Relaxed structures from a DFT study of one Re atom on free-standing graphene with a 21.8° tilt boundary of pentagons and heptagons

They can include metastable forms and reference structures, such as a clean host or a free molecule. Learned potentials proposed many of the starting structures, and made any amorphous part.

A slab (C96Re, net moment 3 μB), relaxed in r2SCAN+rVV10:
97
Lattice="13.051 0 0 0 19.346 0 0 0 14" pbc="T T F"
C 3.757 18.236 6.11
C 1.474 0.014 6.209
C 2.898 0 6.18
C 9.413 0.001 6.225
C 5.103 0.72 6.248
C 11.622 0.721 6.218
C 10.271 1.107 6.215
C 3.269 16.953 6.195
C 0.927 17.971 6.243
C 10.257 18.239 6.248
C 5.113 18.631 6.189
C 11.613 18.623 6.24
C 8.029 0.001 6.272
C 3.758 1.113 6.266
C 0.94 1.415 6.288
C 7.478 1.39 6.305
C 6.09 1.718 6.318
C 12.603 1.722 6.277
C 3.265 2.379 6.337
C 9.786 2.379 6.289
C 1.842 2.527 6.345
C 8.373 2.522 6.329
C 12.131 3.094 6.34
C 4.227 15.922 6.321
C 5.614 16.258 6.332
C 1.849 16.813 6.279
C 9.779 16.97 6.338
C 6.088 17.633 6.276
C 12.572 17.626 6.304
C 7.479 17.961 6.31
C 5.613 3.085 6.382
C 4.217 3.411 6.396
C 10.739 3.416 6.35
C 1.385 3.872 6.409
C 7.913 3.869 6.403
C -0.001 4.165 6.411
C 6.53 4.162 6.432
C 10.268 4.741 6.435
C 3.747 14.604 6.431
C 0 15.178 6.439
C 6.529 15.182 6.423
C 1.378 15.456 6.405
C 7.91 15.477 6.426
C 10.735 15.933 6.405
C 12.123 16.261 6.385
C 8.367 16.826 6.359
C 3.745 4.737 6.465
C 2.322 4.94 6.471
C 8.847 4.941 6.453
C 6.064 5.514 6.498
C 12.587 5.517 6.482
C 4.679 5.806 6.516
C 11.203 5.809 6.494
C 1.849 6.263 6.541
C 8.374 6.263 6.532
C 0.454 6.59 6.547
C 6.98 6.59 6.548
C 4.679 13.536 6.506
C 11.202 13.537 6.536
C 6.064 13.83 6.496
C 12.587 13.829 6.515
C 2.319 14.4 6.459
C 8.845 14.406 6.491
C 10.266 14.608 6.484
C 4.22 7.153 6.578
C 10.744 7.156 6.566
C 2.806 7.296 6.602
C 9.33 7.298 6.591
C 6.506 7.961 6.603
C 13.032 7.962 6.603
C 5.112 8.287 6.607
C 11.636 8.289 6.603
C 4.558 9.67 6.642
C 11.082 9.671 6.642
C 5.112 11.056 6.612
C 11.637 11.056 6.619
C 6.505 11.382 6.613
C 13.03 11.38 6.619
C 2.806 12.044 6.609
C 9.33 12.047 6.619
C 4.22 12.188 6.581
C 10.744 12.19 6.596
C 0.454 12.753 6.567
C 6.98 12.755 6.564
C 1.847 13.076 6.55
C 8.373 13.082 6.562
C 2.32 8.565 6.669
C 8.845 8.567 6.662
C 0.966 8.952 6.66
C 7.491 8.953 6.654
C 3.171 9.67 6.683
C 9.696 9.671 6.68
C 0.966 10.39 6.666
C 7.491 10.391 6.662
C 2.32 10.775 6.676
C 8.844 10.777 6.676
Re 2.209 18.249 7.89

A slab (C96Re, net moment 3 μB), relaxed in r2SCAN+rVV10:
97
Lattice="13.051 0 0 0 19.346 0 0 0 14" pbc="T T F"
C 2.313 8.569 5.747
C 3.166 9.673 5.743
C 9.692 9.673 5.746
C 4.672 5.809 5.842
C 11.199 5.809 5.85
C 1.843 6.265 5.826
C 8.367 6.264 5.826
C 0.449 6.593 5.822
C 6.974 6.591 5.819
C 4.213 7.156 5.805
C 10.739 7.156 5.809
C 2.8 7.299 5.788
C 9.325 7.298 5.792
C 6.5 7.963 5.789
C 13.025 7.964 5.791
C 5.107 8.289 5.789
C 11.632 8.289 5.793
C 8.84 8.569 5.75
C 0.961 8.956 5.757
C 7.486 8.955 5.758
C 4.552 9.673 5.772
C 11.078 9.673 5.775
C 0.961 10.391 5.762
C 7.486 10.391 5.763
C 2.313 10.777 5.754
C 8.84 10.778 5.757
C 5.107 11.057 5.799
C 11.632 11.057 5.802
C 6.5 11.383 5.8
C 13.025 11.383 5.802
C 2.8 12.047 5.804
C 9.325 12.048 5.807
C 4.213 12.19 5.821
C 10.739 12.19 5.825
C 0.449 12.753 5.841
C 6.974 12.755 5.838
C 1.843 13.081 5.847
C 8.367 13.083 5.847
C 1.842 2.526 5.95
C 5.6 3.086 5.925
C 4.207 3.414 5.918
C 10.732 3.415 5.942
C 1.381 3.87 5.909
C 7.902 3.869 5.906
C 6.518 4.162 5.891
C 13.049 4.165 5.903
C 3.736 4.74 5.874
C 10.262 4.738 5.885
C 2.317 4.942 5.87
C 8.839 4.938 5.874
C 6.056 5.515 5.851
C 12.582 5.517 5.859
C 4.672 13.537 5.863
C 11.199 13.537 5.871
C 6.056 13.831 5.873
C 12.582 13.829 5.88
C 2.317 14.404 5.894
C 8.839 14.408 5.896
C 3.736 14.606 5.898
C 10.262 14.608 5.907
C 6.518 15.184 5.913
C 13.049 15.181 5.925
C 1.381 15.476 5.93
C 7.901 15.477 5.927
C 4.207 15.932 5.939
C 5.6 16.26 5.944
C 1.5 0 6.003
C 2.884 0 6.017
C 8.005 0 6.008
C 5.085 0.723 5.997
C 3.737 1.107 6.003
C 10.253 1.11 6.049
C 0.948 1.39 5.983
C 7.464 1.382 5.973
C 6.069 1.712 5.962
C 12.618 1.728 6
C 3.252 2.38 5.958
C 9.77 2.387 5.988
C 8.359 2.52 5.956
C 12.132 3.088 5.953
C 10.732 15.931 5.962
C 12.132 16.258 5.971
C 1.842 16.821 5.966
C 8.359 16.826 5.972
C 3.253 16.966 5.974
C 9.77 16.96 6.003
C 6.069 17.634 5.974
C 12.618 17.619 6.012
C 0.948 17.956 5.992
C 7.464 17.964 5.982
C 3.737 18.239 6.01
C 5.085 18.623 6.001
C 9.402 0 6.055
C 11.621 0.725 6.075
C 10.253 18.236 6.055
C 11.621 18.622 6.079
Re 11.055 0.006 8.257

A slab (C96Re, net moment 3 μB), relaxed in r2SCAN+rVV10:
97
Lattice="13.051 0 0 0 19.346 0 0 0 14" pbc="T T F"
C 3.17 9.678 5.848
C 2.318 10.782 5.84
C 8.843 10.783 5.849
C 2.804 7.306 5.948
C 6.503 7.969 5.945
C 13.03 7.969 5.931
C 5.111 8.295 5.937
C 11.636 8.294 5.928
C 2.318 8.575 5.872
C 8.843 8.574 5.881
C 0.965 8.961 5.873
C 7.49 8.961 5.887
C 4.556 9.679 5.889
C 9.695 9.678 5.853
C 11.081 9.679 5.884
C 0.965 10.396 5.853
C 7.49 10.396 5.867
C 5.111 11.063 5.903
C 11.636 11.064 5.893
C 6.503 11.389 5.903
C 13.03 11.389 5.888
C 2.804 12.052 5.887
C 9.328 12.054 5.892
C 4.218 12.196 5.916
C 10.742 12.197 5.909
C 0.453 12.759 5.922
C 6.977 12.762 5.939
C 1.847 13.086 5.93
C 8.37 13.089 5.942
C 12.585 5.524 6.046
C 4.676 5.816 6.046
C 11.201 5.814 6.035
C 1.847 6.273 6.006
C 8.37 6.269 6.017
C 0.452 6.6 5.991
C 6.977 6.597 6.006
C 4.218 7.162 5.975
C 10.742 7.161 5.97
C 9.328 7.304 5.953
C 4.676 13.543 5.971
C 11.201 13.545 5.956
C 6.059 13.838 5.988
C 12.585 13.835 5.966
C 2.321 14.408 5.997
C 8.841 14.414 6.007
C 3.74 14.612 6.017
C 10.264 14.615 6.009
C -0.001 15.185 6.024
C 1.386 15.479 6.046
C 1.385 3.881 6.122
C 7.906 3.874 6.146
C -0.001 4.174 6.104
C 6.522 4.168 6.131
C 3.74 4.747 6.097
C 10.264 4.744 6.096
C 8.842 4.945 6.091
C 2.321 4.951 6.079
C 6.059 5.522 6.064
C 6.522 15.191 6.055
C 7.906 15.485 6.068
C 4.212 15.937 6.099
C 10.733 15.938 6.083
C 5.605 16.266 6.118
C 12.128 16.256 6.08
C 1.851 16.817 6.126
C 8.363 16.833 6.145
C 12.605 17.622 6.127
C 1.504 0.009 6.217
C 8.018 0.005 6.25
C 0.95 1.408 6.182
C 7.47 1.389 6.23
C 6.076 1.718 6.23
C 12.606 1.736 6.178
C 3.257 2.389 6.22
C 9.776 2.384 6.234
C 1.85 2.541 6.18
C 8.363 2.525 6.208
C 5.605 3.093 6.184
C 12.129 3.102 6.155
C 4.212 3.422 6.171
C 10.734 3.421 6.164
C 3.257 16.969 6.166
C 9.775 16.974 6.168
C 6.076 17.64 6.19
C 0.95 17.953 6.154
C 7.47 17.969 6.195
C 11.615 18.626 6.246
C 2.895 0.006 6.282
C 9.41 0.005 6.296
C 5.091 0.728 6.276
C 11.616 0.733 6.267
C 3.742 1.114 6.286
C 10.255 1.112 6.302
C 3.742 18.244 6.258
C 10.252 18.244 6.267
C 5.091 18.629 6.258
Re 12.976 19.229 8.16

A slab (C96Re, net moment 3 μB), relaxed in r2SCAN+rVV10:
97
Lattice="13.051 0 0 0 19.346 0 0 0 14" pbc="T T F"
C 2.805 7.301 5.943
C 9.329 7.299 5.948
C 6.504 7.963 5.948
C 13.03 7.964 5.935
C 5.112 8.289 5.945
C 11.637 8.289 5.936
C 2.319 8.57 5.898
C 8.844 8.569 5.905
C 0.966 8.956 5.902
C 7.49 8.956 5.913
C 3.171 9.673 5.893
C 4.557 9.673 5.921
C 9.696 9.673 5.895
C 11.082 9.673 5.915
C 0.966 10.39 5.901
C 7.49 10.391 5.912
C 2.319 10.777 5.897
C 8.844 10.778 5.902
C 5.112 11.057 5.941
C 11.637 11.058 5.931
C 6.504 11.383 5.943
C 13.03 11.383 5.931
C 2.805 12.046 5.938
C 9.329 12.048 5.94
C 3.741 4.741 6.048
C 10.265 4.739 6.046
C 2.322 4.945 6.033
C 8.842 4.939 6.045
C 6.06 5.516 6.027
C 12.586 5.518 6.008
C 4.678 5.81 6.012
C 11.202 5.809 6.002
C 1.847 6.267 5.98
C 8.371 6.264 5.992
C 0.453 6.594 5.971
C 6.978 6.592 5.986
C 4.218 7.157 5.964
C 10.743 7.156 5.959
C 4.218 12.19 5.958
C 10.743 12.191 5.951
C 0.454 12.753 5.963
C 6.978 12.755 5.977
C 1.847 13.08 5.972
C 8.371 13.083 5.981
C 4.678 13.537 6.004
C 11.202 13.538 5.989
C 6.06 13.831 6.017
C 12.586 13.829 5.997
C 2.322 14.402 6.024
C 8.842 14.408 6.032
C 3.741 14.606 6.04
C 10.265 14.608 6.033
C 0 15.179 6.039
C 0.951 1.401 6.121
C 12.607 1.73 6.111
C 3.258 2.383 6.148
C 1.851 2.535 6.116
C 8.364 2.519 6.144
C 5.606 3.087 6.122
C 12.13 3.096 6.091
C 4.213 3.416 6.107
C 10.734 3.415 6.1
C 1.386 3.874 6.065
C 7.907 3.868 6.09
C 0 4.168 6.051
C 6.523 4.162 6.078
C 6.523 15.185 6.068
C 1.386 15.473 6.057
C 7.907 15.479 6.078
C 4.213 15.931 6.102
C 10.734 15.931 6.086
C 5.606 16.26 6.115
C 12.129 16.25 6.079
C 1.852 16.811 6.113
C 8.363 16.828 6.134
C 3.258 16.964 6.147
C 12.606 17.616 6.102
C 0.951 17.948 6.123
C 1.506 0.003 6.159
C 2.896 0.001 6.215
C 8.019 0 6.197
C 9.411 0 6.232
C 5.092 0.723 6.208
C 11.617 0.727 6.196
C 3.743 1.108 6.209
C 10.255 1.107 6.224
C 7.471 1.384 6.17
C 6.077 1.712 6.167
C 9.777 2.379 6.162
C 9.776 16.968 6.152
C 6.077 17.635 6.164
C 7.471 17.964 6.166
C 3.743 18.239 6.21
C 10.253 18.24 6.221
C 5.092 18.624 6.208
C 11.616 18.621 6.195
Re 12.966 19.271 8.107

A slab (C96Re, net moment 3 μB), relaxed in r2SCAN+rVV10:
97
Lattice="13.051 0 0 0 19.346 0 0 0 14" pbc="T T F"
C 2.801 7.294 5.746
C 6.5 7.958 5.75
C 5.107 8.284 5.742
C 2.315 8.564 5.688
C 8.84 8.564 5.706
C 0.962 8.95 5.7
C 7.486 8.95 5.71
C 3.166 9.669 5.676
C 4.553 9.67 5.713
C 9.691 9.669 5.694
C 11.078 9.669 5.725
C 0.962 10.389 5.696
C 7.486 10.389 5.705
C 2.315 10.775 5.684
C 8.839 10.774 5.698
C 5.106 11.056 5.74
C 11.632 11.053 5.744
C 6.5 11.381 5.744
C 13.027 11.379 5.741
C 2.801 12.045 5.741
C 9.325 12.045 5.746
C 6.059 5.509 5.846
C 4.675 5.801 5.826
C 11.2 5.804 5.849
C 1.846 6.261 5.804
C 8.369 6.259 5.814
C 0.451 6.587 5.802
C 6.975 6.584 5.799
C 4.215 7.15 5.766
C 10.74 7.152 5.787
C 9.325 7.294 5.765
C 13.027 7.959 5.752
C 11.632 8.284 5.755
C 4.214 12.19 5.764
C 10.739 12.186 5.766
C 0.45 12.751 5.785
C 6.974 12.755 5.788
C 1.845 13.079 5.796
C 8.368 13.08 5.794
C 4.673 13.539 5.828
C 11.199 13.534 5.817
C 6.058 13.83 5.844
C 12.582 13.825 5.832
C 1.384 3.87 5.948
C 7.907 3.863 5.935
C 6.524 4.154 5.917
C 13.047 4.16 5.934
C 3.74 4.731 5.881
C 10.263 4.735 5.9
C 2.321 4.937 5.877
C 8.841 4.935 5.884
C 12.583 5.512 5.862
C 2.318 14.402 5.876
C 8.84 14.404 5.856
C 3.738 14.609 5.892
C 10.262 14.604 5.862
C 6.522 15.184 5.916
C 13.047 15.178 5.9
C 1.381 15.469 5.936
C 7.906 15.476 5.915
C 10.733 15.928 5.928
C 12.126 16.249 5.949
C 7.471 1.381 6.036
C 9.778 2.372 6.022
C 1.848 2.53 6.048
C 8.365 2.515 5.997
C 5.609 3.078 5.99
C 12.125 3.089 5.997
C 4.213 3.405 5.978
C 10.733 3.412 5.975
C 4.21 15.935 6.004
C 5.607 16.259 6.007
C 8.365 16.824 5.973
C 9.779 16.966 5.982
C 12.6 17.618 6.016
C 7.47 17.957 6.029
C 10.265 18.237 6.047
C 11.618 0.714 6.073
C 10.264 1.101 6.072
C 0.937 1.407 6.112
C 6.08 1.708 6.067
C 12.595 1.718 6.061
C 3.264 2.377 6.095
C 1.841 16.811 6.051
C 3.259 16.963 6.132
C 6.08 17.629 6.079
C 0.935 17.924 6.067
C 11.619 18.623 6.053
C 8.026 19.342 6.054
C 9.412 19.342 6.069
C 5.095 0.714 6.194
C 5.094 18.622 6.213
C 3.747 1.107 6.263
C 3.746 18.23 6.306
C 1.465 19.328 6.254
C 2.897 19.343 6.413
Re 1.595 0.376 8.324

A slab (C96Re, net moment 3 μB), relaxed in r2SCAN+rVV10:
97
Lattice="13.051 0 0 0 19.346 0 0 0 14" pbc="T T F"
C 2.339 8.603 5.575
C 0.98 8.983 5.614
C 2.835 7.338 5.706
C 13.041 8.003 5.726
C 8.835 8.578 5.719
C 3.18 9.713 5.662
C 9.676 9.691 5.705
C 0.969 10.412 5.732
C 1.88 6.323 5.829
C 0.477 6.646 5.825
C 4.245 7.172 5.83
C 9.331 7.309 5.835
C 5.122 8.307 5.846
C 11.636 8.311 5.783
C 7.483 8.963 5.782
C 4.557 9.7 5.826
C 11.064 9.687 5.771
C 7.465 10.408 5.829
C 2.32 10.812 5.768
C 8.815 10.794 5.786
C 10.746 7.175 5.86
C 6.513 7.967 5.872
C 11.615 11.054 5.918
C 2.373 5.023 6.043
C 12.607 5.592 6.016
C 4.718 5.82 5.98
C 11.212 5.837 6.016
C 8.39 6.266 5.978
C 6.999 6.589 5.961
C 5.092 11.078 6.023
C 6.482 11.395 6.022
C 13.019 11.364 5.953
C 9.291 12.054 5.991
C 3.789 4.762 6.089
C 6.099 5.506 6.062
C 2.791 12.052 6.092
C 10.708 12.176 6.064
C 6.575 4.144 6.244
C 10.282 4.76 6.204
C 8.868 4.944 6.167
C 4.199 12.204 6.192
C 6.939 12.764 6.201
C 8.327 13.076 6.198
C 4.27 3.434 6.303
C 7.963 3.853 6.329
C 1.435 4.014 6.28
C 0.039 4.291 6.269
C 0.435 12.696 6.252
C 5.66 3.07 6.375
C 1.827 13.043 6.353
C 11.156 13.483 6.376
C 6.029 13.835 6.438
C 3.305 2.441 6.512
C 1.924 2.729 6.546
C 10.761 3.463 6.494
C 4.645 13.543 6.458
C 12.552 13.711 6.516
C 8.785 14.378 6.462
C 6.117 1.68 6.603
C 8.435 2.504 6.586
C 12.165 3.272 6.563
C 10.194 14.53 6.582
C 6.483 15.189 6.637
C 3.736 1.141 6.737
C 7.54 1.363 6.72
C 9.855 2.365 6.719
C 2.29 14.326 6.732
C 3.707 14.587 6.739
C 7.875 15.466 6.655
C 5.088 0.715 6.765
C 1.022 1.711 6.857
C 12.666 2.005 6.914
C 5.566 16.26 6.858
C 8.355 16.801 6.905
C 6.053 17.642 6.926
C 7.48 17.96 6.934
C 2.849 0.086 7.04
C 13.008 14.964 6.969
C 10.641 15.774 7.032
C 4.158 15.927 6.973
C 5.036 18.624 6.985
C 8.118 19.337 6.986
C 10.37 1.118 7.136
C 1.34 15.31 7.087
C 1.495 0.404 7.18
C 9.754 16.889 7.184
C 3.654 18.258 7.181
C 11.772 1.016 7.347
C 12.021 15.899 7.293
C 3.185 16.941 7.269
C 9.521 19.326 7.286
C 1.769 16.631 7.49
C 10.278 18.135 7.582
C 12.455 17.062 7.874
C 0.75 17.472 8.01
C 11.596 18.146 8.069
Re 0.055 0.092 8.425

A slab (C96Re, net moment 3 μB), relaxed in r2SCAN+rVV10:
97
Lattice="13.051 0 0 0 19.346 0 0 0 14" pbc="T T F"
Re 0.055 0.096 5.576
C 11.596 18.15 5.933
C 0.75 17.476 5.991
C 12.456 17.066 6.127
C 10.279 18.139 6.422
C 1.769 16.636 6.511
C 11.772 1.02 6.654
C 12.022 15.904 6.709
C 3.186 16.945 6.731
C 9.522 19.33 6.719
C 1.496 0.408 6.819
C 9.755 16.892 6.818
C 3.654 18.262 6.822
C 10.371 1.122 6.868
C 1.341 15.314 6.914
C 2.849 0.09 6.961
C 13.009 14.968 7.033
C 10.642 15.779 6.97
C 4.158 15.931 7.025
C 5.036 18.628 7.019
C 8.118 19.341 7.02
C 1.023 1.716 7.14
C 12.666 2.01 7.084
C 5.566 16.263 7.141
C 8.356 16.804 7.096
C 6.053 17.646 7.076
C 7.481 17.963 7.07
C 5.089 0.718 7.241
C 3.736 1.145 7.266
C 7.541 1.365 7.288
C 9.856 2.368 7.287
C 2.291 14.329 7.267
C 3.708 14.59 7.258
C 7.876 15.469 7.344
C 6.117 1.683 7.404
C 8.435 2.506 7.423
C 12.166 3.276 7.437
C 10.195 14.534 7.418
C 6.483 15.192 7.36
C 3.305 2.444 7.489
C 1.925 2.734 7.451
C 10.761 3.466 7.51
C 4.646 13.546 7.537
C 12.553 13.715 7.485
C 8.786 14.381 7.536
C 5.661 3.073 7.634
C 1.828 13.046 7.645
C 11.157 13.486 7.625
C 6.029 13.838 7.557
C 4.271 3.437 7.703
C 7.964 3.855 7.681
C 1.436 4.019 7.719
C 0.04 4.295 7.732
C 0.436 12.699 7.748
C 6.575 4.146 7.766
C 10.283 4.762 7.803
C 8.869 4.947 7.843
C 4.199 12.207 7.803
C 6.939 12.766 7.794
C 8.328 13.078 7.798
C 3.79 4.764 7.917
C 6.1 5.508 7.947
C 2.792 12.055 7.904
C 10.709 12.179 7.935
C 2.373 5.027 7.961
C 12.608 5.596 7.988
C 4.719 5.823 8.028
C 11.213 5.84 7.991
C 8.391 6.269 8.031
C 7 6.591 8.047
C 5.093 11.081 7.972
C 6.483 11.397 7.972
C 13.019 11.367 8.045
C 9.291 12.057 8.005
C 10.747 7.178 8.145
C 6.514 7.969 8.131
C 11.616 11.057 8.081
C 1.881 6.326 8.176
C 0.478 6.649 8.179
C 4.246 7.175 8.175
C 9.332 7.312 8.17
C 5.123 8.309 8.155
C 11.637 8.314 8.219
C 7.484 8.966 8.216
C 4.558 9.703 8.172
C 11.064 9.69 8.228
C 7.465 10.411 8.165
C 2.321 10.815 8.227
C 8.816 10.797 8.208
C 2.836 7.341 8.298
C 13.041 8.006 8.277
C 8.835 8.581 8.281
C 3.18 9.716 8.335
C 9.677 9.694 8.291
C 0.969 10.415 8.265
C 2.34 8.606 8.424
C 0.981 8.986 8.385

A slab (C96Re, net moment 3 μB), relaxed in r2SCAN+rVV10:
97
Lattice="13.051 0 0 0 19.346 0 0 0 14" pbc="T T F"
C 6.5 7.959 5.747
C 13.027 7.961 5.745
C 5.106 8.284 5.741
C 11.632 8.286 5.745
C 2.314 8.564 5.679
C 8.839 8.565 5.692
C 0.962 8.95 5.689
C 7.485 8.95 5.697
C 3.166 9.669 5.661
C 4.552 9.669 5.7
C 9.691 9.67 5.678
C 11.077 9.67 5.712
C 0.962 10.389 5.68
C 7.486 10.389 5.689
C 2.314 10.775 5.664
C 8.839 10.775 5.68
C 5.107 11.055 5.722
C 11.632 11.055 5.734
C 6.5 11.381 5.726
C 13.027 11.38 5.729
C 2.801 12.046 5.718
C 9.325 12.046 5.735
C 4.215 12.19 5.74
C 4.673 5.8 5.848
C 11.198 5.806 5.838
C 1.844 6.261 5.814
C 8.368 6.259 5.812
C 0.45 6.588 5.801
C 6.974 6.585 5.803
C 4.214 7.149 5.775
C 10.739 7.153 5.777
C 2.8 7.294 5.75
C 9.325 7.295 5.756
C 10.74 12.188 5.759
C 0.451 12.753 5.774
C 6.975 12.755 5.77
C 1.845 13.079 5.776
C 8.369 13.081 5.783
C 4.674 13.539 5.798
C 11.199 13.535 5.82
C 6.059 13.831 5.818
C 12.583 13.827 5.834
C 7.906 3.864 5.941
C 6.522 4.155 5.941
C 13.047 4.161 5.928
C 3.738 4.731 5.917
C 10.262 4.736 5.889
C 2.318 4.938 5.902
C 8.84 4.936 5.882
C 6.058 5.509 5.865
C 12.582 5.514 5.856
C 2.321 14.403 5.852
C 8.841 14.405 5.855
C 3.74 14.609 5.856
C 10.263 14.605 5.872
C 6.524 15.185 5.892
C 13.047 15.18 5.91
C 1.384 15.47 5.927
C 7.907 15.477 5.91
C 7.47 1.383 6.046
C 12.6 1.721 6.04
C 9.779 2.373 6.011
C 8.365 2.516 5.998
C 5.607 3.08 6.031
C 12.126 3.091 5.978
C 4.21 3.404 6.03
C 10.733 3.412 5.958
C 1.381 3.87 5.964
C 4.213 15.935 5.958
C 10.733 15.928 5.953
C 5.609 16.262 5.972
C 12.125 16.25 5.978
C 1.847 16.81 6.036
C 8.365 16.824 5.982
C 9.779 16.967 6.008
C 7.471 17.958 6.031
C 11.618 0.716 6.073
C 10.265 1.102 6.071
C 0.935 1.415 6.088
C 6.08 1.71 6.097
C 1.841 2.527 6.076
C 3.264 16.962 6.083
C 6.08 17.631 6.058
C 12.596 17.621 6.052
C 0.937 17.932 6.103
C 10.264 18.238 6.074
C 11.618 18.625 6.078
C 8.026 19.343 6.063
C 9.412 19.343 6.082
C 5.094 0.717 6.226
C 3.259 2.375 6.157
C 5.095 18.624 6.195
C 1.464 0.008 6.266
C 3.746 1.108 6.325
C 3.748 18.231 6.262
C 2.897 19.339 6.425
Re 1.609 18.973 8.339

A slab (C96), relaxed in r2SCAN+rVV10:
96
Lattice="13.051 0 0 0 19.346 0 0 0 14" pbc="T T F"
C 3.165 9.673 6.94
C 9.69 9.673 6.94
C 0.96 10.391 6.936
C 7.485 10.391 6.936
C 2.313 10.777 6.926
C 8.839 10.777 6.926
C 5.106 11.058 6.942
C 11.631 11.058 6.942
C 6.499 11.384 6.938
C 13.025 11.384 6.938
C 2.799 12.048 6.929
C 9.324 12.048 6.929
C 4.213 12.191 6.936
C 10.738 12.191 6.936
C 0.448 12.756 6.938
C 6.973 12.756 6.938
C 1.841 13.084 6.937
C 8.367 13.084 6.936
C 4.672 13.54 6.944
C 11.198 13.54 6.944
C 6.056 13.832 6.948
C 12.581 13.832 6.948
C 1.499 0 7.049
C 8.024 0 7.048
C 3.736 4.736 7.048
C 10.262 4.736 7.048
C 2.314 4.938 7.045
C 8.839 4.938 7.045
C 6.056 5.514 7.035
C 12.581 5.514 7.035
C 4.672 5.807 7.03
C 11.198 5.807 7.03
C 1.841 6.263 7.02
C 8.367 6.263 7.02
C 0.448 6.59 7.014
C 6.973 6.59 7.014
C 4.213 7.155 7.002
C 10.738 7.155 7.002
C 2.799 7.298 6.995
C 9.324 7.298 6.995
C 6.499 7.963 6.985
C 13.025 7.963 6.985
C 5.106 8.288 6.98
C 11.631 8.288 6.98
C 2.313 8.568 6.959
C 8.839 8.568 6.959
C 0.96 8.955 6.957
C 7.485 8.955 6.957
C 4.551 9.673 6.952
C 11.077 9.673 6.952
C 2.314 14.409 6.953
C 8.839 14.409 6.952
C 3.736 14.611 6.956
C 10.262 14.611 6.955
C 6.52 15.187 6.965
C 13.045 15.187 6.966
C 1.378 15.48 6.971
C 7.904 15.48 6.97
C 4.209 15.936 6.981
C 10.734 15.936 6.98
C 5.602 16.263 6.987
C 12.128 16.263 6.987
C 1.837 16.828 6.999
C 8.363 16.828 6.998
C 3.252 16.971 7.007
C 9.777 16.971 7.005
C 6.077 17.636 7.016
C 12.602 17.636 7.016
C 0.944 17.961 7.021
C 7.47 17.961 7.02
C 3.737 18.241 7.042
C 10.262 18.241 7.041
C 5.09 18.628 7.044
C 11.616 18.628 7.044
C 2.885 0 7.061
C 9.411 0 7.06
C 5.09 0.718 7.064
C 11.616 0.718 7.064
C 3.737 1.104 7.073
C 10.262 1.104 7.074
C 0.944 1.385 7.058
C 7.47 1.385 7.058
C 6.077 1.711 7.062
C 12.602 1.711 7.062
C 3.252 2.375 7.07
C 9.777 2.375 7.071
C 1.837 2.518 7.064
C 8.363 2.518 7.064
C 5.602 3.083 7.062
C 12.128 3.084 7.063
C 4.208 3.411 7.063
C 10.734 3.411 7.064
C 1.378 3.866 7.056
C 7.903 3.866 7.056
C 6.52 4.16 7.052
C 13.045 4.16 7.053
